Relaxed structures from a DFT study of these cases:
- MoCl5 adsorbed on a full inhibitor layer of acetic acid (bound by AcOH → C2H3O2* + ½ H2; 7.6 per nm²) on bare Ru(0001)
- the reaction MoCl5 → MoCl4* + Cl* at a full inhibitor layer of acetic acid (bound by AcOH → C2H3O2* + ½ H2; 7.6 per nm²) on bare Ru(0001)
- the reaction [C2H3O2]* + MoCl5 → Cl* + [C2H3O2]MoCl4* at a full inhibitor layer of acetic acid (bound by AcOH → C2H3O2* + ½ H2; 7.6 per nm²) on bare Ru(0001)
- MoCl5 adsorbed on a full inhibitor layer of acetic acid (bound by AcOH → C2H3O2* + ½ H2; 7.6 per nm²), less one molecule per cell, on bare Ru(0001)
- the reaction MoCl5 → MoCl4* + Cl* at a full inhibitor layer of acetic acid (bound by AcOH → C2H3O2* + ½ H2; 7.6 per nm²), less one molecule per cell, on bare Ru(0001)
- the reaction [C2H3O2]* + MoCl5 → Cl* + [C2H3O2]MoCl4* at a full inhibitor layer of acetic acid (bound by AcOH → C2H3O2* + ½ H2; 7.6 per nm²), less one molecule per cell, on bare Ru(0001)

They can include metastable forms and reference structures, such as a clean host or a free molecule. Learned potentials proposed many of the starting structures, and made any amorphous part.

A slab (C24Cl5H36MoO24Ru100, net moment 1.8 μB), relaxed in r2SCAN+rVV10 with the first 50 atoms held:
190
Lattice="13.485 0 0 -6.7425 11.6784 0 0 0 30" pbc="T T F"
Ru 0 1.557 6
Ru 2.697 1.557 6
Ru 5.394 1.557 6
Ru 8.091 1.557 6
Ru 10.788 1.557 6
Ru -1.349 3.893 6
Ru 1.348 3.893 6
Ru 4.045 3.893 6
Ru 6.742 3.893 6
Ru 9.439 3.893 6
Ru -2.697 6.229 6
Ru 0 6.229 6
Ru 2.697 6.229 6
Ru 5.394 6.229 6
Ru 8.091 6.229 6
Ru -4.046 8.564 6
Ru -1.349 8.564 6
Ru 1.348 8.564 6
Ru 4.045 8.564 6
Ru 6.742 8.564 6
Ru -5.394 10.9 6
Ru -2.697 10.9 6
Ru 0 10.9 6
Ru 2.697 10.9 6
Ru 5.394 10.9 6
Ru 1.348 0.779 8.126
Ru 4.045 0.779 8.126
Ru 6.742 0.779 8.126
Ru 9.439 0.779 8.126
Ru 12.136 0.779 8.126
Ru 0 3.114 8.126
Ru 2.697 3.114 8.126
Ru 5.394 3.114 8.126
Ru 8.091 3.114 8.126
Ru 10.788 3.114 8.126
Ru -1.349 5.45 8.126
Ru 1.348 5.45 8.126
Ru 4.045 5.45 8.126
Ru 6.742 5.45 8.126
Ru 9.439 5.45 8.126
Ru -2.697 7.786 8.126
Ru 0 7.786 8.126
Ru 2.697 7.786 8.126
Ru 5.394 7.786 8.126
Ru 8.091 7.786 8.126
Ru -4.046 10.121 8.126
Ru -1.349 10.121 8.126
Ru 1.348 10.121 8.126
Ru 4.045 10.121 8.126
Ru 6.742 10.121 8.126
Ru 8.082 1.548 10.224
Ru 10.807 1.555 10.25
Ru 4.044 3.891 10.232
Ru 6.732 3.904 10.225
Ru 9.447 3.902 10.226
Ru 8.093 6.232 10.248
Ru -0.004 10.902 10.248
Ru 2.702 10.887 10.238
Ru -0.003 1.562 10.269
Ru 2.695 1.551 10.256
Ru 5.398 1.559 10.251
Ru -1.342 3.903 10.268
Ru 1.345 3.898 10.254
Ru -2.682 6.229 10.267
Ru -0.016 6.225 10.282
Ru 2.69 6.232 10.252
Ru 5.394 6.231 10.252
Ru -4.037 8.559 10.257
Ru -1.347 8.564 10.264
Ru 1.345 8.556 10.258
Ru 4.056 8.563 10.263
Ru 6.737 8.565 10.263
Ru -5.402 10.898 10.262
Ru -2.697 10.905 10.255
Ru 5.401 10.913 10.259
Ru 9.441 0.801 12.239
Ru 8.102 3.088 12.223
Ru 1.357 0.754 12.302
Ru 4.085 0.822 12.305
Ru 6.762 0.758 12.297
Ru 12.134 0.789 12.341
Ru 0.03 3.115 12.312
Ru 2.678 3.124 12.277
Ru 5.406 3.114 12.268
Ru 10.754 3.105 12.267
Ru 4.048 5.445 12.265
Ru 6.781 5.422 12.29
Ru 1.341 5.489 12.3
Ru 9.424 5.458 12.275
Ru 5.394 7.726 12.322
Ru -2.682 7.804 12.319
Ru 0.01 7.771 12.315
Ru 2.72 7.836 12.311
Ru 8.089 7.81 12.286
Ru -1.36 10.107 12.293
Ru 1.334 10.148 12.278
Ru 4.05 10.125 12.275
Ru 6.73 10.087 12.309
Ru -4.05 10.157 12.293
Ru -1.384 5.399 12.383
Cl 9.322 2.351 14.101
O 5.413 3.001 14.29
O 2.512 3.216 14.304
O 7.041 5.283 14.349
O 4.12 5.485 14.283
O 9.262 5.495 14.296
O 1.328 5.731 14.348
O 8.014 7.96 14.329
O -1.444 9.932 14.33
O 3.995 10.071 14.298
O 1.278 10.332 14.312
O 1.504 0.632 14.363
O 6.906 0.582 14.371
O 12.01 0.843 14.39
O 4.264 1.082 14.368
O 0.274 3.12 14.353
O 5.33 7.361 14.43
O 0.147 7.627 14.383
O -2.612 8.017 14.381
O 2.84 8.16 14.402
O 6.734 9.793 14.367
O -4.071 10.41 14.356
O -1.577 5.108 14.481
C 4.83 2.075 14.918
C 1.399 3.253 14.908
C 8.157 5.465 14.912
C 4.747 6.359 14.937
C 0.831 6.728 14.945
C 7.344 8.843 14.933
C -2.056 9.004 14.937
C 3.411 9.153 14.938
C 0.69 11.264 14.938
C -4.554 11.424 14.94
C 11.795 0.783 15.616
C -1.982 4.855 15.647
O 10.971 3.754 16.003
H 6.698 11.223 15.968
O 10.711 1.205 16.155
H -1.342 6.764 16.297
C 4.807 2.208 16.407
C 1.435 3.494 16.376
C 8.248 5.668 16.379
C 4.766 6.103 16.414
C 1.112 6.839 16.412
C 7.293 8.729 16.427
C -2.08 9.101 16.432
C 3.51 9.296 16.426
C 0.677 11.144 16.423
C -4.291 11.549 16.407
C 12.814 0.215 16.528
H 8.729 6.628 16.54
H 2.189 6.823 16.532
H -3.221 11.67 16.529
H 2.256 4.168 16.608
H 5.43 5.254 16.577
H 3.798 2.47 16.72
H 5.506 2.977 16.717
H 0.484 3.886 16.719
H 3.778 5.783 16.737
C -1.825 5.895 16.706
H 6.811 7.789 16.675
H 4.534 9.046 16.708
H -2.064 10.14 16.737
H 0.681 10.092 16.697
H 3.351 10.338 16.699
H 1.946 0.727 16.832
H 8.879 4.899 16.803
H 0.715 7.765 16.818
H -2.946 8.586 16.843
H -1.185 8.633 16.838
H 8.305 8.675 16.826
H 1.566 11.627 16.83
H -0.094 1.05 16.922
H 5.082 1.274 16.891
H 1.591 2.564 16.919
H 7.291 5.626 16.88
H 6.756 9.547 16.888
H -4.592 10.653 16.942
H -0.176 11.658 16.853
Cl 8.099 2.546 17.003
H 0.706 5.995 16.958
H 5.092 6.95 17.008
H 2.823 8.659 16.97
H -2.808 6.163 17.083
H 5.592 11.425 17.388
H -1.285 5.477 17.557
Mo 10.396 2.572 17.669
Cl -0.881 2.753 18.558
Cl 9.993 0.786 19.077
Cl 9.857 4.317 19.084

A slab (C24Cl5H36MoO24Ru100, net moment 1.8 μB), relaxed in r2SCAN+rVV10 with the first 50 atoms held:
190
Lattice="13.485 0 0 -6.7425 11.6784 0 0 0 30" pbc="T T F"
Ru 0 1.557 6
Ru 2.697 1.557 6
Ru 5.394 1.557 6
Ru 8.091 1.557 6
Ru 10.788 1.557 6
Ru -1.349 3.893 6
Ru 1.348 3.893 6
Ru 4.045 3.893 6
Ru 6.742 3.893 6
Ru 9.439 3.893 6
Ru -2.697 6.229 6
Ru 0 6.229 6
Ru 2.697 6.229 6
Ru 5.394 6.229 6
Ru 8.091 6.229 6
Ru -4.046 8.564 6
Ru -1.349 8.564 6
Ru 1.348 8.564 6
Ru 4.045 8.564 6
Ru 6.742 8.564 6
Ru -5.394 10.9 6
Ru -2.697 10.9 6
Ru 0 10.9 6
Ru 2.697 10.9 6
Ru 5.394 10.9 6
Ru 1.348 0.779 8.126
Ru 4.045 0.779 8.126
Ru 6.742 0.779 8.126
Ru 9.439 0.779 8.126
Ru 12.136 0.779 8.126
Ru 0 3.114 8.126
Ru 2.697 3.114 8.126
Ru 5.394 3.114 8.126
Ru 8.091 3.114 8.126
Ru 10.788 3.114 8.126
Ru -1.349 5.45 8.126
Ru 1.348 5.45 8.126
Ru 4.045 5.45 8.126
Ru 6.742 5.45 8.126
Ru 9.439 5.45 8.126
Ru -2.697 7.786 8.126
Ru 0 7.786 8.126
Ru 2.697 7.786 8.126
Ru 5.394 7.786 8.126
Ru 8.091 7.786 8.126
Ru -4.046 10.121 8.126
Ru -1.349 10.121 8.126
Ru 1.348 10.121 8.126
Ru 4.045 10.121 8.126
Ru 6.742 10.121 8.126
Ru 8.082 1.548 10.228
Ru 5.397 1.558 10.25
Ru 4.046 3.889 10.233
Ru 6.735 3.903 10.227
Ru 9.453 3.893 10.244
Ru 5.392 6.231 10.25
Ru 8.091 6.232 10.245
Ru -4.042 8.558 10.25
Ru -0.006 10.9 10.249
Ru 2.705 10.89 10.241
Ru -0.009 1.56 10.272
Ru 2.694 1.55 10.254
Ru 10.803 1.566 10.274
Ru -1.346 3.893 10.262
Ru 1.347 3.898 10.252
Ru -2.689 6.229 10.251
Ru -0.008 6.229 10.271
Ru 2.691 6.231 10.25
Ru -1.347 8.566 10.259
Ru 1.345 8.56 10.256
Ru 4.055 8.564 10.263
Ru 6.735 8.565 10.264
Ru -5.404 10.897 10.258
Ru -2.696 10.903 10.254
Ru 5.399 10.916 10.262
Ru 9.428 0.798 12.248
Ru 8.093 3.079 12.234
Ru 1.357 0.748 12.3
Ru 4.08 0.816 12.301
Ru 6.754 0.751 12.296
Ru 0.046 3.11 12.307
Ru 2.681 3.122 12.275
Ru 5.409 3.109 12.27
Ru -1.377 5.419 12.318
Ru 4.045 5.443 12.262
Ru 6.773 5.421 12.285
Ru 1.34 5.488 12.299
Ru 9.411 5.469 12.272
Ru 5.39 7.724 12.321
Ru -2.685 7.799 12.299
Ru 0.009 7.766 12.307
Ru 2.715 7.833 12.307
Ru 8.087 7.808 12.287
Ru -4.054 10.149 12.285
Ru -1.364 10.101 12.299
Ru 4.051 10.12 12.28
Ru 6.728 10.088 12.306
Ru 1.337 10.152 12.277
Ru 12.131 0.786 12.355
Ru 10.791 3.141 12.352
Cl 9.212 2.276 14.146
O -1.893 4.453 14.193
O 5.408 2.975 14.294
O 2.542 3.212 14.308
O 7.009 5.268 14.344
O 4.109 5.477 14.28
O 9.226 5.502 14.304
O 8.003 7.945 14.336
O -2.628 7.984 14.347
O 3.994 10.046 14.309
O 1.272 10.328 14.315
O -4.077 10.381 14.344
O 1.522 0.617 14.355
O 6.865 0.555 14.37
O 11.884 0.879 14.4
O 4.25 1.06 14.363
O 0.309 3.099 14.358
O 1.3 5.721 14.367
O 5.322 7.35 14.436
O 0.144 7.63 14.375
O 2.824 8.143 14.392
O 6.725 9.777 14.354
O -1.464 9.9 14.353
C 4.827 2.042 14.918
C 1.432 3.241 14.914
C 8.121 5.436 14.917
C 4.748 6.341 14.937
C 7.319 8.822 14.929
C -2.069 8.955 14.933
C 3.388 9.137 14.94
C 0.657 11.244 14.938
C -4.536 11.405 14.928
C 0.822 6.731 14.952
C -2.119 4.491 15.448
C 11.761 0.732 15.634
H -1.375 6.47 15.634
H 6.639 11.148 15.86
O 10.914 3.492 16.06
C -1.856 5.717 16.236
O 10.665 0.99 16.254
C 12.905 0.246 16.436
C 4.823 2.168 16.405
C 1.465 3.495 16.383
C 8.196 5.551 16.397
C 4.772 6.06 16.411
C 1.059 6.854 16.426
C 7.231 8.709 16.421
C -2.115 8.958 16.431
C 3.427 9.262 16.433
C 0.614 11.11 16.422
C -4.262 11.527 16.394
H 5.234 5.081 16.54
H 0.113 1.073 16.555
H 2.247 4.22 16.596
H -2.815 6.107 16.569
H 8.657 6.505 16.641
H 2.129 6.938 16.581
H -3.242 11.214 16.579
H 2.345 0.87 16.725
H 5.736 2.661 16.727
H 3.971 2.786 16.688
H 0.497 3.837 16.733
H 6.924 7.701 16.668
H 0.475 10.06 16.672
H 3.658 10.287 16.712
H 8.832 4.762 16.782
H 3.751 5.973 16.777
H 0.571 7.738 16.826
H -1.461 8.179 16.817
H 4.212 8.61 16.817
H -3.124 8.724 16.766
H 6.534 9.423 16.845
H -1.79 9.911 16.833
H 1.562 11.451 16.84
H 6.575 0.049 16.852
H 4.731 1.205 16.896
H 1.682 2.585 16.94
H 7.229 5.458 16.875
H 8.219 8.849 16.86
H 2.488 8.966 16.886
H 0.716 5.971 16.954
H 5.301 6.803 16.996
H -4.93 10.892 16.972
H -1.301 5.452 17.136
Cl 8.124 2.419 17.193
H 5.847 11.599 17.425
Mo 10.432 2.39 17.779
Cl -0.812 2.555 18.569
Cl 10.032 4.277 19.055
Cl 10.031 0.678 19.254

A slab (C22Cl5H33MoO22Ru100, net moment 1.9 μB), relaxed in r2SCAN+rVV10 with the first 50 atoms held:
183
Lattice="13.485 0 0 -6.7425 11.6784 0 0 0 30" pbc="T T F"
Ru 0 1.557 6
Ru 2.697 1.557 6
Ru 5.394 1.557 6
Ru 8.091 1.557 6
Ru 10.788 1.557 6
Ru -1.349 3.893 6
Ru 1.348 3.893 6
Ru 4.045 3.893 6
Ru 6.742 3.893 6
Ru 9.439 3.893 6
Ru -2.697 6.229 6
Ru 0 6.229 6
Ru 2.697 6.229 6
Ru 5.394 6.229 6
Ru 8.091 6.229 6
Ru -4.046 8.564 6
Ru -1.349 8.564 6
Ru 1.348 8.564 6
Ru 4.045 8.564 6
Ru 6.742 8.564 6
Ru -5.394 10.9 6
Ru -2.697 10.9 6
Ru 0 10.9 6
Ru 2.697 10.9 6
Ru 5.394 10.9 6
Ru 1.348 0.779 8.126
Ru 4.045 0.779 8.126
Ru 6.742 0.779 8.126
Ru 9.439 0.779 8.126
Ru 12.136 0.779 8.126
Ru 0 3.114 8.126
Ru 2.697 3.114 8.126
Ru 5.394 3.114 8.126
Ru 8.091 3.114 8.126
Ru 10.788 3.114 8.126
Ru -1.349 5.45 8.126
Ru 1.348 5.45 8.126
Ru 4.045 5.45 8.126
Ru 6.742 5.45 8.126
Ru 9.439 5.45 8.126
Ru -2.697 7.786 8.126
Ru 0 7.786 8.126
Ru 2.697 7.786 8.126
Ru 5.394 7.786 8.126
Ru 8.091 7.786 8.126
Ru -4.046 10.121 8.126
Ru -1.349 10.121 8.126
Ru 1.348 10.121 8.126
Ru 4.045 10.121 8.126
Ru 6.742 10.121 8.126
Ru 0.004 1.565 10.241
Ru 4.052 3.891 10.249
Ru 2.689 6.224 10.245
Ru 4.048 8.565 10.243
Ru 6.748 8.561 10.249
Ru -5.394 10.897 10.246
Ru 5.396 10.905 10.239
Ru 2.704 1.554 10.255
Ru 5.4 1.553 10.26
Ru 8.091 1.552 10.256
Ru 10.788 1.561 10.26
Ru -1.35 3.893 10.257
Ru 1.351 3.898 10.254
Ru 6.748 3.897 10.258
Ru 9.439 3.89 10.268
Ru -2.706 6.227 10.251
Ru -0.004 6.23 10.253
Ru 5.39 6.226 10.251
Ru 8.088 6.228 10.26
Ru -4.047 8.557 10.251
Ru -1.353 8.566 10.259
Ru 1.35 8.567 10.25
Ru -2.7 10.894 10.262
Ru -0.005 10.897 10.261
Ru 2.698 10.903 10.26
Ru 5.424 7.798 12.25
Ru 1.352 0.745 12.276
Ru 6.775 0.746 12.304
Ru 4.069 0.787 12.307
Ru 9.491 0.788 12.319
Ru 12.142 0.775 12.277
Ru 0.038 3.112 12.293
Ru 2.679 3.123 12.288
Ru 5.393 3.084 12.296
Ru 8.094 3.118 12.294
Ru 10.821 3.139 12.312
Ru -1.374 5.443 12.284
Ru 4.045 5.449 12.279
Ru 9.389 5.445 12.32
Ru 1.335 5.484 12.303
Ru 6.686 5.484 12.32
Ru -2.708 7.793 12.298
Ru 0.024 7.775 12.287
Ru 2.736 7.806 12.282
Ru 8.071 7.793 12.281
Ru -4.098 10.123 12.301
Ru -1.381 10.092 12.312
Ru 1.34 10.133 12.299
Ru 4.072 10.09 12.284
Ru 6.73 10.094 12.256
O 1.339 0.531 14.316
O 6.938 0.553 14.348
O 12.041 0.714 14.308
O 5.316 2.885 14.339
O 0.261 3.083 14.344
O 2.496 3.139 14.338
O 8.13 3.268 14.313
O -1.457 5.323 14.32
O 4.14 5.481 14.317
O 0.158 7.641 14.324
O -2.661 7.943 14.335
O 2.982 7.943 14.341
O 4.193 9.821 14.34
O 9.801 0.793 14.388
O 4.193 0.942 14.372
O 11.022 3.326 14.383
O 9.123 5.281 14.38
O 6.371 5.618 14.401
O 1.284 5.707 14.364
O -1.538 9.885 14.357
O -4.384 10.222 14.366
O 1.282 10.273 14.362
C 10.941 0.739 14.934
C 4.785 1.906 14.937
C 1.38 3.071 14.926
C -1.924 4.326 14.941
C 8.581 4.275 14.932
C 5.23 5.539 14.95
C 0.757 6.706 14.928
C -2.1 8.905 14.935
C 3.626 8.854 14.933
C -4.925 11.216 14.935
C 0.742 11.259 14.94
C 11.046 0.687 16.425
C 4.885 1.914 16.43
C 1.401 2.986 16.42
C 8.48 4.198 16.419
C -1.832 4.389 16.428
C 5.139 5.552 16.443
C 0.824 6.823 16.419
C 3.791 8.772 16.412
C -2.091 8.891 16.427
C -5.034 11.222 16.421
C 0.725 11.287 16.435
Cl 8.015 7.698 16.515
H 0.842 0.12 16.737
H 5.924 2.086 16.709
H 2.169 2.287 16.737
H 7.448 3.978 16.682
H -0.79 4.534 16.706
H 4.096 5.557 16.75
H 1.084 7.847 16.68
H 4.847 8.863 16.673
H 4.698 11.391 16.719
H 7.845 0.57 16.783
H 11.774 1.429 16.751
H 0.436 2.669 16.805
H 4.293 2.74 16.825
H 9.078 3.349 16.756
H 1.652 3.968 16.826
H 5.628 4.669 16.85
H -2.391 5.253 16.791
H 1.555 6.135 16.835
H 5.661 6.42 16.845
H -0.16 6.617 16.843
H 3.393 7.843 16.805
H -2.539 7.982 16.818
H -1.064 8.984 16.778
H -2.647 9.753 16.799
H -5.113 10.208 16.796
H -0.307 11.192 16.772
H -4.137 11.676 16.844
H 10.088 0.862 16.907
H 4.538 0.976 16.857
H 11.271 3.491 16.902
H 8.81 5.105 16.914
H 3.288 9.615 16.888
H 1.313 10.475 16.853
Cl 6.281 9.472 18.716
Mo 8.109 7.929 18.778
Cl -3.51 6.437 18.882
Cl -4.071 9.563 19.656
Cl 6.86 6.476 19.974

A slab (C22Cl5H33MoO22Ru100, net moment 1.9 μB), relaxed in r2SCAN+rVV10 with the first 50 atoms held:
183
Lattice="13.485 0 0 -6.7425 11.6784 0 0 0 30" pbc="T T F"
Ru 0 1.557 6
Ru 2.697 1.557 6
Ru 5.394 1.557 6
Ru 8.091 1.557 6
Ru 10.788 1.557 6
Ru -1.349 3.893 6
Ru 1.348 3.893 6
Ru 4.045 3.893 6
Ru 6.742 3.893 6
Ru 9.439 3.893 6
Ru -2.697 6.229 6
Ru 0 6.229 6
Ru 2.697 6.229 6
Ru 5.394 6.229 6
Ru 8.091 6.229 6
Ru -4.046 8.564 6
Ru -1.349 8.564 6
Ru 1.348 8.564 6
Ru 4.045 8.564 6
Ru 6.742 8.564 6
Ru -5.394 10.9 6
Ru -2.697 10.9 6
Ru 0 10.9 6
Ru 2.697 10.9 6
Ru 5.394 10.9 6
Ru 1.348 0.779 8.126
Ru 4.045 0.779 8.126
Ru 6.742 0.779 8.126
Ru 9.439 0.779 8.126
Ru 12.136 0.779 8.126
Ru 0 3.114 8.126
Ru 2.697 3.114 8.126
Ru 5.394 3.114 8.126
Ru 8.091 3.114 8.126
Ru 10.788 3.114 8.126
Ru -1.349 5.45 8.126
Ru 1.348 5.45 8.126
Ru 4.045 5.45 8.126
Ru 6.742 5.45 8.126
Ru 9.439 5.45 8.126
Ru -2.697 7.786 8.126
Ru 0 7.786 8.126
Ru 2.697 7.786 8.126
Ru 5.394 7.786 8.126
Ru 8.091 7.786 8.126
Ru -4.046 10.121 8.126
Ru -1.349 10.121 8.126
Ru 1.348 10.121 8.126
Ru 4.045 10.121 8.126
Ru 6.742 10.121 8.126
Ru 0.004 1.565 10.241
Ru 4.052 3.89 10.249
Ru 2.689 6.224 10.243
Ru 5.39 6.225 10.25
Ru 1.35 8.567 10.249
Ru 4.048 8.565 10.242
Ru 6.748 8.562 10.249
Ru -5.394 10.898 10.247
Ru 5.396 10.906 10.239
Ru 2.703 1.553 10.255
Ru 5.4 1.553 10.259
Ru 8.091 1.552 10.254
Ru 10.789 1.56 10.259
Ru -1.35 3.893 10.256
Ru 1.351 3.897 10.253
Ru 6.748 3.897 10.257
Ru 9.44 3.89 10.266
Ru -2.705 6.227 10.25
Ru -0.004 6.23 10.252
Ru 8.089 6.228 10.259
Ru -4.047 8.556 10.25
Ru -1.353 8.566 10.257
Ru -2.7 10.894 10.26
Ru -0.005 10.897 10.259
Ru 2.699 10.903 10.258
Ru 5.422 7.797 12.249
Ru 1.35 0.744 12.28
Ru 6.775 0.746 12.304
Ru 4.07 0.788 12.304
Ru 9.491 0.787 12.316
Ru 12.141 0.775 12.278
Ru 0.037 3.112 12.293
Ru 2.678 3.122 12.289
Ru 5.393 3.084 12.296
Ru 8.095 3.119 12.291
Ru 10.819 3.141 12.311
Ru -1.375 5.444 12.287
Ru 4.045 5.449 12.279
Ru 9.387 5.444 12.319
Ru 1.335 5.484 12.298
Ru 6.685 5.484 12.317
Ru -2.707 7.794 12.299
Ru 0.023 7.775 12.287
Ru 2.738 7.806 12.28
Ru 8.071 7.793 12.281
Ru -4.098 10.123 12.299
Ru -1.38 10.092 12.309
Ru 1.341 10.133 12.297
Ru 4.073 10.09 12.283
Ru 6.731 10.096 12.257
O 1.343 0.529 14.321
O 6.938 0.55 14.349
O 12.035 0.723 14.312
O 5.313 2.885 14.342
O 0.258 3.09 14.342
O 2.493 3.141 14.343
O 8.126 3.27 14.309
O -1.461 5.326 14.326
O 4.138 5.481 14.317
O 0.167 7.642 14.327
O -2.658 7.948 14.338
O 2.988 7.942 14.339
O 4.193 9.824 14.34
O 9.795 0.8 14.38
O 4.191 0.942 14.368
O 11.011 3.331 14.38
O 9.108 5.289 14.379
O 6.369 5.618 14.397
O 1.29 5.707 14.357
O -1.532 9.889 14.352
O -4.354 10.234 14.361
O 1.285 10.271 14.359
C 10.933 0.763 14.933
C 4.773 1.909 14.937
C 1.376 3.095 14.928
C -1.937 4.331 14.943
C 8.548 4.291 14.928
C 5.229 5.539 14.948
C 0.774 6.71 14.925
C -2.094 8.911 14.933
C 3.622 8.859 14.932
C -4.882 11.23 14.937
C 0.738 11.252 14.939
C 11.02 0.743 16.425
C 4.856 1.917 16.431
C 1.37 3.079 16.424
C 8.391 4.246 16.41
C -1.868 4.388 16.433
C 5.143 5.575 16.441
C 0.87 6.825 16.414
C 3.761 8.793 16.415
C -2.06 8.892 16.424
C -4.963 11.25 16.422
C 0.71 11.266 16.434
Cl 7.821 7.939 16.452
H 7.44 3.772 16.64
H 11.863 1.353 16.744
H 5.908 1.92 16.715
H -0.841 4.582 16.73
H 1.091 7.858 16.677
H -1.027 8.75 16.741
H 4.802 8.955 16.702
H -5.99 11.029 16.729
H 7.869 0.528 16.796
H 2.027 0.561 16.797
H 0.535 2.488 16.795
H 2.308 2.695 16.811
H 4.415 2.836 16.815
H 9.169 3.605 16.825
H 1.254 4.103 16.779
H -2.478 5.22 16.793
H 4.117 5.398 16.758
H 1.646 6.172 16.806
H 5.479 6.549 16.799
H 3.409 7.845 16.805
H -2.678 8.095 16.83
H -2.382 9.857 16.816
H 1.261 10.428 16.848
H -0.328 11.209 16.764
H 4.489 11.403 16.757
H 4.36 1.051 16.864
H 10.098 1.092 16.883
H 11.28 3.464 16.89
H 5.807 4.839 16.885
H 8.471 5.229 16.863
H -0.091 6.569 16.863
H 3.19 9.603 16.871
H -4.317 10.502 16.864
Mo 7.94 8.121 18.719
Cl 6.183 9.756 18.711
Cl -3.747 6.544 18.787
Cl -4.167 9.663 19.656
Cl 6.624 6.697 19.878

A slab (C22Cl5H33MoO22Ru100, net moment 2 μB), relaxed in r2SCAN+rVV10 with the first 50 atoms held:
183
Lattice="13.485 0 0 -6.7425 11.6784 0 0 0 30" pbc="T T F"
Ru 0 1.557 6
Ru 2.697 1.557 6
Ru 5.394 1.557 6
Ru 8.091 1.557 6
Ru 10.788 1.557 6
Ru -1.349 3.893 6
Ru 1.348 3.893 6
Ru 4.045 3.893 6
Ru 6.742 3.893 6
Ru 9.439 3.893 6
Ru -2.697 6.229 6
Ru 0 6.229 6
Ru 2.697 6.229 6
Ru 5.394 6.229 6
Ru 8.091 6.229 6
Ru -4.046 8.564 6
Ru -1.349 8.564 6
Ru 1.348 8.564 6
Ru 4.045 8.564 6
Ru 6.742 8.564 6
Ru -5.394 10.9 6
Ru -2.697 10.9 6
Ru 0 10.9 6
Ru 2.697 10.9 6
Ru 5.394 10.9 6
Ru 1.348 0.779 8.126
Ru 4.045 0.779 8.126
Ru 6.742 0.779 8.126
Ru 9.439 0.779 8.126
Ru 12.136 0.779 8.126
Ru 0 3.114 8.126
Ru 2.697 3.114 8.126
Ru 5.394 3.114 8.126
Ru 8.091 3.114 8.126
Ru 10.788 3.114 8.126
Ru -1.349 5.45 8.126
Ru 1.348 5.45 8.126
Ru 4.045 5.45 8.126
Ru 6.742 5.45 8.126
Ru 9.439 5.45 8.126
Ru -2.697 7.786 8.126
Ru 0 7.786 8.126
Ru 2.697 7.786 8.126
Ru 5.394 7.786 8.126
Ru 8.091 7.786 8.126
Ru -4.046 10.121 8.126
Ru -1.349 10.121 8.126
Ru 1.348 10.121 8.126
Ru 4.045 10.121 8.126
Ru 6.742 10.121 8.126
Ru 8.093 1.549 10.244
Ru -0.001 1.564 10.246
Ru 9.438 3.888 10.238
Ru -2.691 6.233 10.247
Ru 6.743 8.56 10.229
Ru -5.397 10.907 10.243
Ru 5.387 10.911 10.245
Ru 2.697 1.564 10.26
Ru 5.395 1.565 10.259
Ru 10.789 1.56 10.254
Ru -1.348 3.895 10.25
Ru 1.35 3.898 10.262
Ru 4.046 3.9 10.282
Ru 6.737 3.89 10.256
Ru 0.004 6.23 10.259
Ru 2.703 6.216 10.267
Ru 5.392 6.212 10.264
Ru 8.085 6.229 10.255
Ru -4.041 8.557 10.253
Ru -1.353 8.565 10.258
Ru 1.35 8.566 10.254
Ru 4.049 8.558 10.252
Ru -2.698 10.9 10.251
Ru -0.005 10.897 10.254
Ru 2.698 10.895 10.261
Ru 9.436 5.48 12.247
Ru 6.728 10.098 12.248
Ru 1.341 0.746 12.286
Ru 4.058 0.795 12.292
Ru 6.764 0.754 12.283
Ru 9.483 0.785 12.301
Ru 12.129 0.779 12.29
Ru 0.01 3.116 12.286
Ru 2.654 3.127 12.32
Ru 5.375 3.096 12.322
Ru 8.098 3.1 12.267
Ru 10.787 3.154 12.289
Ru -1.371 5.446 12.289
Ru 6.792 5.412 12.32
Ru 1.345 5.478 12.309
Ru -2.704 7.795 12.308
Ru 0.019 7.774 12.296
Ru 2.721 7.807 12.278
Ru 5.439 7.777 12.271
Ru 8.083 7.794 12.284
Ru -4.073 10.142 12.285
Ru -1.376 10.099 12.298
Ru 1.324 10.14 12.302
Ru 4.046 10.089 12.303
Ru 4.088 5.471 12.354
Cl 6.749 8.649 14.178
O 1.31 0.494 14.34
O 6.881 0.601 14.325
O 11.978 0.764 14.339
O 4.146 0.931 14.341
O 0.134 3.085 14.331
O 8.074 3.118 14.3
O 2.826 7.965 14.315
O -1.508 9.91 14.345
O 9.736 0.822 14.355
O 5.233 2.894 14.398
O 2.374 3.099 14.399
O 10.785 3.417 14.359
O 7.169 5.162 14.381
O -1.598 5.362 14.356
O 1.248 5.672 14.371
O 4.568 5.946 14.378
O 0.117 7.606 14.354
O -2.643 7.976 14.364
O 3.97 9.882 14.397
O -4.241 10.282 14.352
O 1.217 10.322 14.375
C 10.863 0.805 14.929
C 4.715 1.881 14.948
C 1.235 3.03 14.943
C 7.595 4.103 14.924
C -2.192 4.415 14.94
C 0.662 6.635 14.944
C -2.065 8.941 14.938
C 3.318 8.948 14.939
C -4.873 11.206 14.933
C 0.698 11.327 14.933
C 4.725 6.018 15.62
H 3.09 4.698 15.924
O 5.566 6.812 16.156
C 10.876 0.873 16.424
C 4.758 1.782 16.443
C 1.151 2.897 16.435
C 7.562 3.981 16.415
C -2.314 4.49 16.434
C 0.583 6.59 16.439
Cl 8.589 7.168 16.389
C 3.08 8.934 16.413
C -2.028 8.971 16.434
C -4.997 11.147 16.422
C 0.712 11.433 16.427
C 3.876 5.163 16.509
H 2.016 8.783 16.57
H 7.828 0.74 16.702
H 10.484 1.843 16.728
H 0.232 2.376 16.696
H 7.844 2.972 16.706
H -0.093 5.785 16.719
H -5.953 11.564 16.729
H 10.22 0.112 16.841
H 11.885 0.74 16.808
H 4.578 0.755 16.751
H 5.717 2.123 16.822
H 2.005 2.355 16.828
H 10.283 3.961 16.768
H 6.57 4.222 16.785
H -2.356 5.527 16.76
H 0.198 7.521 16.842
H -1.027 9.245 16.76
H -2.717 9.739 16.789
H -4.906 10.124 16.777
H -0.31 11.349 16.793
H 2.54 0.068 16.871
H 3.983 2.419 16.867
H 1.138 3.891 16.885
H -1.445 4.006 16.885
H 8.25 4.694 16.863
H 1.561 6.373 16.859
H -2.328 8.019 16.863
H 3.615 8.098 16.859
H 3.421 9.844 16.887
H 1.321 10.663 16.886
H 4.503 4.4 16.967
H 3.486 5.755 17.338
Mo 6.831 7.388 17.796
Cl 5.885 9.436 17.861
Cl 5.949 5.732 19.079
Cl 8.31 7.983 19.501
